Relaxed surfaces of SiC3Be4 (R-3m)

Miller indices refer to the conventional cell with roughly a = 3.0 Å, c = 21.7 Å. A slab's termination, or an adsorbate's site, needn't be the most stable one. Unless it was free, the lattice is the bulk crystal's, which may come from another functional.

A (10-14) slab (20 Be, 15 C and 5 Si atoms), relaxed in r2SCAN:
40
Lattice="2.979 0 0 0 8.1101 0 0 0 24.6588" pbc="T T F"
Be 0 3.707 6.946
Be 1.49 0.935 7.176
C 1.49 4.564 7.399
C 0 1.87 7.544
Si 0 5.926 7.826
C 1.49 7.33 7.915
Be 1.49 2.789 8.085
Be 0 0.164 8.369
Be 1.49 4.621 9.224
Be 0 2.013 9.45
C 0 5.584 9.735
C 1.49 2.939 9.978
Si 1.49 7.05 9.995
C 0 0.326 10.256
Be 0 3.87 10.51
Be 1.49 1.265 10.78
Be 0 5.762 11.526
Be 1.49 3.114 11.824
C 1.49 6.696 12.05
Si 0 0 12.329
C 0 4.055 12.329
C 1.49 1.414 12.609
Be 1.49 4.996 12.835
Be 0 2.348 13.133
Be 1.49 6.845 13.879
Be 0 4.24 14.149
C 0 7.784 14.403
Si 1.49 1.06 14.663
C 1.49 5.171 14.68
C 0 2.526 14.923
Be 0 6.097 15.209
Be 1.49 3.49 15.435
Be 0 7.946 16.29
Be 1.49 5.321 16.573
C 1.49 0.78 16.744
Si 0 2.184 16.833
C 0 6.24 17.115
C 1.49 3.546 17.26
Be 1.49 7.175 17.482
Be 0 4.403 17.713

A (0001) slab (8 Be, 6 C and 2 Si atoms), relaxed in r2SCAN with the first 6 atoms held:
16
Lattice="2.979 0 0 -1.4895 2.5799 0 0 0 27.1578" pbc="T T F"
Be 0 0 11.699
C 0 1.72 12.326
Be 1.49 0.86 12.953
Be 0 1.72 14.204
C 1.49 0.86 14.832
Si 0 0 15.998
Be 0 0 6.957
C 0 1.72 7.46
Si 1.49 0.86 8.648
C 0 0 9.82
Be 0 1.72 10.444
C 0 1.72 17.165
Be 1.49 0.86 17.781
Be 0 1.72 19.065
C 1.49 0.86 19.697
Be 0 0 20.191
